Relaxed structures: amorphous Ge30Sb21Se26S23

A learned potential made each cell by melting and quenching, and DFT then relaxed it at 0 K.

A cell of the glass, with its volume free (Ge29S22Sb20Se25), relaxed in r2SCAN+rVV10:
96
Lattice="13.8221 0 0 0 13.8221 0 0 0 13.8221" pbc="T T T"
S 12.801 9.095 0.09
Se 9.678 2.168 0.26
Se 2.578 10.141 0.346
Ge 7.429 10.221 0.263
S 1.738 2.41 0.412
Ge 9.728 13.602 1.099
Ge 13.597 7.125 1.179
Ge 2.091 0.384 1.353
S 5.819 2.124 1.406
Sb 8.164 4.737 1.364
Sb 11.812 3.003 1.598
Sb 5.774 13.519 1.618
Sb 13.801 12.733 1.992
S 7.152 6.897 2.232
Se 9.291 10.143 2.443
Ge 1.598 7.587 2.918
Se 1.896 5.069 3.118
Se 7.979 13.795 3.209
Se 3.322 0.854 3.404
Se 10.973 6.945 3.409
Ge 8.77 7.879 3.381
S 5.738 10.698 3.491
Sb 10.25 4.437 3.582
Sb 4.365 5.276 3.638
Sb 1.627 10.981 3.567
Ge 7.781 11.498 3.797
Se 13.819 2.192 4.166
S 4.292 7.643 4.251
Se 11.464 12.597 4.388
Sb 12.937 10.323 4.903
Ge 2.607 12.992 5.041
Se 0.501 7.587 5.215
S 8.004 8.097 5.428
Ge 12.718 0.448 5.469
Sb 12.43 3.849 5.616
Se 6.872 2.099 5.785
Ge 2.789 7.653 5.993
Ge 9.674 9.646 6.035
S 8.217 11.571 5.972
S 4.693 4.682 6.148
Sb 5.428 10.512 6.063
S 4.534 12.847 6.259
Sb 4.365 2.167 6.358
S 11.31 1.873 6.543
S 2.971 9.837 6.575
Ge 0.822 13.461 6.765
Se 9.561 4.789 7.125
Se 1.161 3.496 7.44
Sb 13.814 11.015 7.595
Ge 3.658 6.001 7.784
Se 12.165 7.068 7.796
Sb 8.587 0.799 7.949
Se 5.629 7.454 8.094
Sb 7.545 3.477 8.164
Se 11.799 12.519 8.329
S 9.093 9.502 8.363
Ge 0.669 1.414 8.563
Ge 10.948 5.29 8.961
Ge 4.466 2.149 9.056
Ge 9.502 11.907 9.148
Sb 1.204 5.559 9.199
Ge 10.726 8.27 9.218
Se 6.074 10.714 9.193
Sb 4.124 9.033 9.466
Ge 4.522 4.528 9.718
Sb 6.415 0.62 9.86
Ge 12.375 1.484 9.967
Se 2.7 12.568 10.01
Ge 2.515 1.144 10.227
Se 10.062 0.759 10.259
Se 12.253 3.915 10.408
S 9.863 6.628 10.411
S 11.908 9.631 10.535
Se 8.354 3.88 10.917
S 1.166 8.873 10.897
S 2.581 4.634 10.956
Sb 5.041 12.203 11.065
Sb 6.486 5.77 11.168
Ge 10.091 10.903 11.419
Ge 13.175 12.347 11.488
Ge 13.071 7.864 11.844
S 13.314 0.869 11.935
Se 4.717 8.217 11.945
Ge 7.73 1.729 12.001
S 8.729 9.401 12.393
Ge 3.178 1.786 12.607
Ge 2.437 8.348 12.647
S 11.211 12.129 12.879
Ge 5.545 2.593 13.012
Se 5.545 4.967 13.469
S 1.551 6.507 13.535
Se 7.663 12.766 13.53
S 3.57 13.505 13.52
Sb 12.055 5.24 13.571
Ge 0.396 11.071 13.659
Se 9.671 6.249 13.765

A cell of the glass, with its volume free (Ge31S24Sb22Se27), relaxed in r2SCAN+rVV10:
104
Lattice="14.1585 0 0 0 14.1585 0 0 0 14.1585" pbc="T T T"
Se 0.905 6.736 0.442
Ge 3.437 9.358 0.634
S 4.268 5.161 0.833
Se 7.419 13.667 0.928
Se 0.027 12.525 1.319
Se 7.896 3.322 1.428
Ge 12.714 0.631 1.534
Ge 4.567 7.254 1.569
Sb 4.676 12.391 1.649
Sb 1.144 3.68 1.75
Se 6.925 7.339 1.735
Ge 11.761 6.639 2.02
Ge 11.712 9.135 1.951
S 9.489 9.528 1.987
S 11.586 3.186 2.232
Ge 6.801 1.381 2.301
Se 4.435 1.753 2.254
S 2.862 10.659 2.338
Ge 4.449 4.046 2.794
Ge 1.759 13.649 2.844
Ge 13.084 4.738 2.901
Se 9.685 6.238 3.064
Se 0.34 1.555 3.18
S 11.4 13.852 3.223
Ge 9.623 3.773 3.354
Ge 9.107 11.158 3.607
Ge 6.52 8.477 3.785
S 6.768 10.646 3.782
Se 2.464 4.486 3.941
Se 4.116 7.845 3.964
S 6.19 4.533 4.073
S 7.021 0.799 4.405
Sb 12.506 9.799 4.438
Ge 12.414 12.484 4.635
Ge 9.265 1.501 4.928
Se 0.622 12.912 5.071
S 10.171 9.594 5.257
Sb 13.544 4.841 5.579
S 0.688 7.046 5.618
Sb 5.143 6.034 5.731
Se 7.255 7.536 5.837
S 11.916 2.301 5.938
S 3.335 0.933 5.986
Se 4.036 11.41 5.97
Ge 7.596 12.562 6.24
Sb 1.701 10.357 6.268
Sb 11.144 6.211 6.363
Se 8.378 3.187 6.619
Ge 11.178 12.658 6.801
S 9.386 14.047 6.852
Sb 5.258 2.08 7.004
Ge 10.595 3.732 7.201
Ge 3.853 13.346 7.315
Sb 13.746 1.441 7.392
Se 2.414 4.299 7.565
Ge 1.494 6.528 7.607
Ge 10.463 10.343 7.556
Se 3.21 8.237 7.775
S 6.038 13.955 7.795
Se 8.111 10.846 7.987
S 12.55 13.624 8.333
Sb 12.255 7.686 8.583
S 8.84 6.077 8.941
Sb 0.772 11.048 9.008
S 0.107 6.389 9.304
S 4.507 2.157 9.421
S 13.396 2.845 9.396
Sb 2.17 13.542 9.397
Ge 11.215 3.376 9.536
Se 5.32 5.89 9.465
Ge 3.623 4.21 9.619
Sb 7.322 4.211 9.769
Ge 2.836 9.547 9.849
Sb 5.19 10.825 9.893
Sb 8.923 8.837 10.306
Sb 10.012 13.541 10.373
S 9.794 1.894 10.504
Sb 10.618 5.772 10.683
Se 7.52 13.561 11.171
S 2.692 7.918 11.425
Ge 3.832 12.631 11.392
Ge 1.149 2.235 11.52
Sb 6.374 8.798 11.602
Se 2.546 4.336 11.698
Se 13.489 13.609 11.661
Se 13.575 9.327 12.204
Sb 8.135 4.968 12.372
Se 8.268 10.497 12.37
Sb 13.646 5.696 12.636
S 2.219 11.539 12.607
Ge 11.283 13.948 12.79
S 5.414 1.784 12.936
Ge 7.45 0.867 13.011
Sb 9.541 8.208 13.14
Se 13.633 3.135 13.177
Ge 1.536 8.645 13.249
Sb 9.464 2.599 13.32
Ge 0.88 13.179 13.352
Ge 4.258 14.05 13.45
S 2.165 0.876 13.656
Ge 11.733 9.751 13.699
Se 11.332 5.872 13.902
Se 5.388 10.557 14.122
Se 10.904 11.957 14.116

A cell of the glass, with its volume free (Ge29S22Sb20Se25), relaxed in r2SCAN+rVV10:
96
Lattice="13.8429 0 0 0 13.8429 0 0 0 13.8429" pbc="T T T"
Se 7.085 7.477 0.022
S 4.598 12 0.019
S 12.861 1.414 0.573
Se 11.514 11.02 0.724
Se 9.498 4.929 0.844
S 9.12 0.156 0.932
Sb 12.841 3.929 0.931
Se 4.992 4.791 0.88
S 3.448 1.72 1.042
Ge 9.071 8.676 1.079
Se 1.021 12.684 1.332
S 2.541 9.379 1.453
Ge 9.134 11.478 1.45
Ge 2.897 3.835 1.566
Se 12.499 7.067 1.757
Sb 5.219 7.164 1.886
Ge 12.363 0.332 2.64
Ge 2.565 0.324 2.736
Ge 1.655 10.923 2.736
Ge 8.829 1.133 2.864
Se 7.046 2.73 2.985
Ge 8.378 4.697 3
S 2.289 6.839 3.098
Sb 10.486 7.664 3.322
S 0.523 1.674 3.364
S 10.827 2.143 3.407
Ge 0.167 7.538 3.494
Se 7.009 6.534 3.679
Ge 2.071 4.671 3.793
Se 13.69 9.887 4.01
Sb 10.251 11.505 4.107
S 2.963 11.373 4.471
Ge 13.475 4.423 4.633
Sb 10.332 5.108 4.792
Ge 8.596 13.497 4.77
Se 6.397 12.693 5.129
Se 3.989 4.407 5.279
Ge 2.092 9.38 5.423
Se 8.908 9.776 5.524
Ge 0.539 1.325 5.624
Se 13.594 6.689 5.663
Ge 11.054 2.07 5.895
Se 4.962 8.195 5.894
Se 12.553 13.73 5.856
S 2.574 0.576 6.113
S 9.042 1.083 6.448
Ge 7.217 11.029 6.642
Se 0.289 3.369 6.808
Sb 8.622 6.128 6.937
Sb 3.363 6.384 6.927
Sb 6.927 3.798 6.994
Ge 5.295 9.828 7.642
Sb 3.072 2.202 7.923
Sb 1.181 10.34 7.868
Se 11.35 11.154 7.928
Se 5.416 0.935 7.975
Sb 3.662 11.977 8.241
S 5.093 5.16 8.368
S 7.815 12.235 8.534
Sb 12.673 8.468 8.623
Sb 13.343 12.682 8.769
Se 0.151 6.21 9.216
S 2.759 8.741 9.208
Se 8.949 8.693 9.171
Sb 10.912 2.877 9.319
S 7.625 3.175 9.421
Sb 10.194 5.668 9.386
Ge 9.456 11.001 9.381
S 2.093 0.496 9.48
Sb 6.466 8.859 9.909
Ge 5.872 1.838 10.09
Ge 5.744 6.316 10.299
Sb 13.464 3.319 10.592
Ge 1.846 7.206 10.566
S 4.223 11.461 10.599
Ge 7.924 5.092 10.806
Se 4.119 3.1 11.107
Ge 13.055 9.529 11.05
S 13.218 0.963 11.236
Se 0.047 11.753 11.16
S 9.703 11.601 11.505
Se 6.761 0.326 11.664
Sb 2.493 1.178 11.89
Ge 10.358 2.537 11.987
Ge 3.774 6.253 12.026
Ge 4.56 13.218 11.984
S 0.639 8.242 12.252
S 11.946 4.277 12.417
Ge 11.095 10.016 12.46
S 4.194 8.569 12.724
Ge 6.313 9.662 12.676
Ge 11.491 0.375 12.755
Se 10.096 7.913 12.83
Sb 8.066 3.473 13.065
Sb 2.594 10.541 13.12
Se 1.329 4.58 13.726

A cell of the glass, with its volume free (Ge31S24Sb22Se27), relaxed in r2SCAN+rVV10:
104
Lattice="14.2858 0 0 0 14.2858 0 0 0 14.2858" pbc="T T T"
S 0.757 6.16 0.138
Se 7.813 11.452 0.074
Sb 2.37 13.126 0.105
Ge 2.767 7.568 0.203
Se 9.205 7.794 0.518
Ge 7.313 9.127 0.495
Se 9.177 0.667 1.036
Sb 12.98 2.071 1.006
S 6.019 6.087 1.104
Se 2.856 10.903 1.336
S 13.919 8.993 1.848
Sb 3.022 4.072 1.937
Ge 9.465 12.163 1.893
S 13.763 12.731 1.938
Se 5.165 0.574 1.999
Ge 0.682 10.843 2.31
S 6.061 9.27 2.428
Ge 0.974 5.955 2.505
Ge 5.498 11.808 2.507
Ge 7.479 0.52 2.726
Se 13.202 4.597 2.892
S 2.022 2.212 3.184
Se 8.71 4.347 3.173
Ge 6.748 5.736 3.249
Sb 9.942 9.717 3.297
S 7.688 12.66 3.488
Se 3.095 8.176 3.865
Ge 4.533 4.86 4.007
Sb 7.445 8.21 4.2
Sb 3.859 1.023 4.262
S 10.398 1.31 4.402
Ge 8.323 2.239 4.359
S 0.971 11.249 4.47
S 4.704 11.626 4.731
S 5.299 2.928 4.885
S 10.317 11.558 4.912
Ge 2.938 10.277 4.956
Ge 13.432 5.095 5.214
Ge 3.875 6.679 5.605
Sb 12.074 9.998 5.591
Sb 0.035 7.629 5.673
Se 1.002 3.989 6.337
Ge 11.095 2.021 6.436
Sb 11.057 4.653 6.356
Ge 5.918 7.756 6.527
Se 6.417 0.074 6.592
S 7.665 10.799 6.736
Ge 7.589 2.16 6.766
Se 7.445 5.922 6.825
Se 13.026 0.891 7.116
Sb 10.364 8.242 7.093
Sb 1.884 6.252 7.325
Se 2.676 9.938 7.273
Se 13.497 11.659 7.256
Ge 3.724 12.243 7.632
Sb 8.449 12.954 7.667
Se 4.112 3.698 7.752
Ge 12.747 7.349 7.894
S 9.461 1.62 7.987
Ge 11.768 13.261 8.085
Ge 6.432 9.653 8.178
Sb 6.566 4.039 8.48
Sb 12.65 4.814 8.724
Se 1.734 13.522 8.864
Sb 9.9 9.751 9.453
Se 4.999 11.107 9.488
Ge 0.317 11.476 9.585
S 7.697 8.706 9.781
Ge 3.124 4.114 9.917
Se 13.459 8.428 9.949
Se 1.155 2.789 9.993
S 4.603 7.367 9.988
Sb 6.096 0.86 10.128
S 12.72 12.822 10.342
Sb 7.341 12.496 10.412
Se 10.796 5.469 10.486
Se 12.068 2.111 10.819
Sb 2.363 6.611 10.755
Ge 1.817 0.646 10.877
S 4.82 3.449 11.171
Sb 11.296 7.934 11.288
Ge 13.546 0.338 11.521
Sb 7.99 2.226 11.813
S 9.602 13.29 11.814
S 7.379 6.007 11.899
Ge 4.216 0.559 12.04
Ge 5.471 7.084 12.044
Sb 13.216 3.977 12.255
Ge 9.607 11.038 12.491
Se 1.784 8.942 12.714
Se 0.604 12.037 12.785
Se 4.279 12.564 12.771
S 3.709 5.946 12.917
Se 5.574 9.185 13.121
Ge 7.888 14.214 13.198
Ge 4.09 2.807 13.311
S 12.2 0.119 13.488
S 0.482 2.57 13.705
Ge 13.903 8.222 13.812
Se 6.505 2.819 13.934
S 11.52 10.79 13.927
Ge 12.991 12.409 14.149
Se 11.41 3.759 14.172
Sb 7.98 5.267 14.194

A cell of the glass, with its volume free (Ge29S22Sb20Se25), relaxed in r2SCAN+rVV10:
96
Lattice="13.7943 0 0 0 13.7943 0 0 0 13.7943" pbc="T T T"
Se 10.428 0.953 0.06
S 13.209 12.1 0.178
Ge 5.276 13.213 0.186
Ge 11.161 3.18 0.621
Ge 5.449 5.69 0.734
Se 5.19 1.934 0.753
S 10.701 7.044 0.804
Ge 9.193 8.686 0.788
Se 5.151 9.68 0.776
S 10.278 10.588 1.063
Sb 3.355 4.136 1.467
Ge 13.534 5.602 1.543
Sb 2.999 12.201 1.576
Se 9.065 3.703 1.757
Ge 1.826 8.774 1.9
Se 1.919 0.761 2.017
S 12.888 3.415 2.05
S 13.272 9.224 1.954
Ge 5.75 7.758 2.122
Se 6.916 12.887 2.158
Se 1.83 6.211 2.594
Ge 12.068 7.276 2.651
Se 7.945 8.407 2.787
S 12.237 0.539 3.473
Ge 5.652 0.707 3.674
Ge 9.567 1.65 3.689
Ge 5.916 11.085 3.69
Sb 11.874 11.945 3.88
Ge 0.701 0.214 3.995
S 0.534 11.708 4.006
Ge 10.949 5.273 4.136
Ge 3.714 3.066 4.159
S 5.969 4.134 4.373
Sb 4.588 8.197 4.471
S 4.416 12.651 4.63
Ge 13.273 7.794 4.984
S 10.567 3.129 5.231
Se 7.693 1.086 5.266
S 9.28 6.329 5.418
Se 7.777 11.156 5.394
Ge 4.747 5.744 5.497
S 2.854 4.674 5.752
S 12.675 5.691 5.835
Sb 7.037 8.313 6.145
S 11.534 8.998 6.255
Sb 1.546 1.393 6.413
Ge 6.757 3.111 6.451
Ge 8.978 4.331 6.503
Ge 12.028 12.35 6.555
Se 4.307 1.666 6.737
Se 12.465 0.846 6.926
Ge 4.523 13.093 7.033
Sb 1.938 12.355 7.053
S 1.126 9.201 7.33
Se 6.154 6.039 7.434
Ge 11.253 6.842 7.426
Ge 12.956 10.253 7.571
Se 5.203 9.709 7.65
Sb 6.815 11.845 7.691
Se 9.99 12.437 7.924
S 9.555 2.047 8.828
Sb 10.316 4.385 8.878
Se 3.253 6.862 8.946
Ge 11.393 0.717 9.219
Sb 1.362 4.312 9.156
Se 8.878 9.067 9.24
S 1.399 12.48 9.407
Sb 6.27 1.392 9.53
Sb 13.232 6.391 9.474
Ge 2.522 0.703 9.716
Sb 5.492 8.044 9.739
Sb 1.407 8.477 9.72
Ge 10.247 10.894 9.752
S 4.643 13.324 9.795
Se 13.468 2.334 9.892
Se 12.496 10.197 9.923
Se 8.42 5.591 10.22
Se 4.978 3.315 10.735
Se 4.282 10.001 11.02
Ge 9.795 7.531 11.108
Se 7.588 0.917 11.748
S 9.859 11.941 11.683
Sb 1.924 4.507 12.114
Sb 11.878 13.413 12.124
Se 2.293 0.609 12.305
Sb 0.167 2.222 12.448
S 11.559 4.259 12.492
S 4.696 6.528 12.482
Ge 6.391 2.741 12.623
Se 7.929 8.324 12.642
Sb 13.326 6.111 12.68
Sb 1.643 11.835 12.797
Ge 3.939 8.595 12.878
S 1.739 8.529 13.31
Sb 7.85 4.886 13.44
Ge 12.176 9.826 13.664

A cell of the glass, with its volume free (Ge31S24Sb22Se27), relaxed in r2SCAN+rVV10:
104
Lattice="14.1466 0 0 0 14.1466 0 0 0 14.1466" pbc="T T T"
Ge 1.63 9.115 0.052
Ge 7.03 9.718 0.234
Ge 5.468 13.789 0.313
S 10.387 8.416 0.457
S 2.027 13.142 0.491
Ge 7.763 2.584 0.678
Ge 0.586 5.778 0.695
S 13.948 7.894 0.743
Sb 8.098 14.066 0.69
Ge 11.094 2.935 0.982
S 2.557 2.476 1.159
Se 5.606 7.976 1.204
Se 5.795 3.717 1.272
Sb 13.87 0.434 1.576
S 11.39 0.881 1.748
Ge 12.967 4.389 1.815
Sb 3.432 0.335 2.019
S 2.096 10.168 1.989
Se 8.279 10.752 2.03
S 9.265 3.565 2.104
S 2.456 6.041 2.199
Ge 4.971 9.783 2.817
Se 13.076 12.38 2.76
S 12.191 6.035 3.118
Ge 0.012 9.966 3.107
Se 14.101 3.098 3.486
Ge 1.596 7.69 3.829
Ge 7.283 9.444 3.809
Sb 2.927 4.212 3.929
Se 5.952 1.342 3.963
Se 8.768 7.535 4.169
S 3.832 12.327 4.293
Se 5.258 5.357 4.364
Se 3.789 8.575 4.787
Ge 0.34 13.262 4.845
Se 10.663 10.942 4.983
Sb 13.204 5.065 5.162
S 9.05 14.015 5.291
S 0.713 10.885 5.374
Sb 4.013 0.424 5.511
Se 1.636 5.889 5.642
Ge 10.235 8.7 5.599
Ge 2.988 10.753 5.615
Se 6.92 10.827 5.728
Se 12.588 7.913 5.831
Ge 7.192 0.966 5.95
Sb 11.807 1.788 6.171
Ge 8.911 11.966 6.262
Se 12.504 13.475 6.472
Ge 5.586 4.696 6.644
S 14.041 2.603 6.904
Sb 7.907 3.325 7.064
S 5.716 13.937 7.179
Se 3.647 3.42 7.286
S 10.959 5.332 7.268
S 9.247 8.616 7.589
Se 1.987 13.753 7.617
S 5.693 6.64 7.781
Se 3.716 10.662 7.869
Ge 12.227 7.028 8.092
S 12.278 10.648 8.289
Ge 0.202 9.633 8.391
Se 10.71 1.81 8.61
Se 8.889 12.444 8.599
Sb 0.036 0.95 8.712
Ge 1.696 11.665 8.835
Se 14.132 5.912 8.991
Ge 10.986 8.996 9.018
Sb 3.596 6.466 9.069
S 7.126 2.265 9.163
Ge 10.791 4.161 9.184
S 8.812 5.324 9.497
Sb 4.135 2.255 9.598
Sb 7.49 10.276 9.563
Se 1.526 2.609 10.21
Ge 7.378 4.034 10.591
S 12.087 13.036 10.636
Se 0.473 8.998 10.82
Sb 12.869 4.719 10.921
Sb 4.075 8.709 10.892
Se 6.583 7.821 11.014
Sb 6.205 12.445 11.005
Sb 4.812 4.74 11.122
Ge 9.768 9.775 11.088
Sb 2.647 12.279 11.289
Ge 10.137 12.257 11.573
Se 11.424 6.737 11.714
Sb 8.319 0.061 11.941
Ge 0.818 10.752 12.41
Sb 1.998 0.66 12.638
Ge 13.073 12.497 12.555
Se 1.452 5.435 12.71
Ge 8.333 8.316 12.739
S 4.867 1.089 12.763
Ge 8.522 3.704 12.795
S 10.72 3.047 12.854
Sb 11.89 9.355 12.953
S 13.532 0.507 13.172
Sb 3.52 7.227 13.343
Sb 5.093 11.309 13.398
Ge 4.154 3.183 13.669
Se 8.372 5.942 13.813
Se 11.128 11.847 13.888
Ge 10.87 6.172 14.098
